Relaxed structures: Al0.125Ga0.875As0.4375Sb0.5625/In0.5625Al0.4375As on InP(001)

Each layer is strained to the substrate's lattice, and an alloy is one quasirandom cell.

A superlattice of the two layers (Al15As35Ga20In13Sb13), relaxed in r2SCAN:
96
Lattice="8.3226 0 0 0 8.3226 0 0 0 35.5359" pbc="T T T"
Ga 4.171 4.149 0.709
Ga 8.312 4.181 0.728
Al 0.095 8.307 0.738
Ga 4.098 0.014 0.764
As 2.091 0.018 2.214
Sb 2.092 4.149 2.277
Sb 6.227 4.163 2.314
Sb 6.246 8.316 2.252
Al 2.173 6.377 3.707
Ga 2.082 1.97 3.767
Ga 6.145 6.274 3.836
Ga 6.242 2.043 3.857
As 0.016 2.011 5.206
As 4.144 2.033 5.194
As 4.127 6.303 5.219
Sb 0.018 6.284 5.254
Ga 4.142 4.157 6.496
Ga 0.013 4.029 6.6
Ga 4.156 0.02 6.677
Ga 8.32 0.105 6.782
As 2.109 0.047 8.113
As 6.207 0.045 8.113
Sb 2.111 4.13 8.119
Sb 6.208 4.13 8.115
Ga 2.082 6.352 9.517
Ga 6.24 6.365 9.542
Ga 2.175 1.984 9.627
Ga 6.133 1.969 9.648
Sb 0.009 2.015 11.126
As 4.138 2.007 11.096
Sb 0.017 6.318 11.122
Sb 4.146 6.288 11.109
Ga 4.158 4.03 12.484
Ga 0.003 4.163 12.602
Ga 4.086 0.107 12.657
Al 0.128 0.01 12.83
Sb 2.125 4.137 14.122
Sb 6.2 4.108 14.121
As 2.168 0.049 14.227
Sb 6.191 0.043 14.212
Al 2.239 6.329 15.612
Ga 2.113 2.037 15.726
Ga 6.074 6.214 15.655
Ga 6.225 2.098 15.816
Sb 8.313 6.263 16.993
As 0.025 2.049 17.1
As 4.147 2.157 17.194
As 4.148 6.161 17.166
Al 4.157 4.166 18.644
In 0.002 4.108 18.694
In 4.18 8.315 18.706
In 8.293 0.041 18.774
As 2.191 4.24 20.122
As 6.131 4.145 20.159
As 2.093 8.24 20.289
As 6.218 0.014 20.368
Al 6.209 2.14 21.64
Al 2.096 6.185 21.62
Al 6.225 6.181 21.603
In 2.113 2.132 21.689
As 4.167 6.13 22.988
As 8.315 6.12 22.96
As 4.288 2.18 23.148
As 8.201 2.189 23.089
Al 4.195 4.202 24.523
Al 8.287 4.194 24.506
In 4.2 8.272 24.521
In 8.278 8.28 24.508
As 2.079 4.169 25.816
As 6.243 4.281 25.933
As 2.085 0.002 26.028
As 6.232 8.217 26.148
In 6.226 2.147 27.504
In 2.105 2.152 27.509
In 2.104 6.179 27.511
Al 6.227 6.185 27.503
As 8.212 6.204 28.92
As 0.001 2.101 29.049
As 4.283 6.11 29.014
As 4.17 2.201 29.135
In 4.204 8.281 30.518
In 8.281 8.27 30.52
Al 4.211 4.196 30.573
In 8.273 4.2 30.585
As 2.183 4.292 31.966
As 2.08 8.196 32.034
As 6.14 4.168 32.144
As 6.243 8.315 32.172
In 2.08 2.104 33.412
Al 6.234 2.076 33.503
Al 2.105 6.222 33.477
Al 6.224 6.246 33.526
As 4.225 2.063 34.916
As 8.252 2.084 34.929
As 0.024 6.238 34.854
As 4.144 6.255 34.897
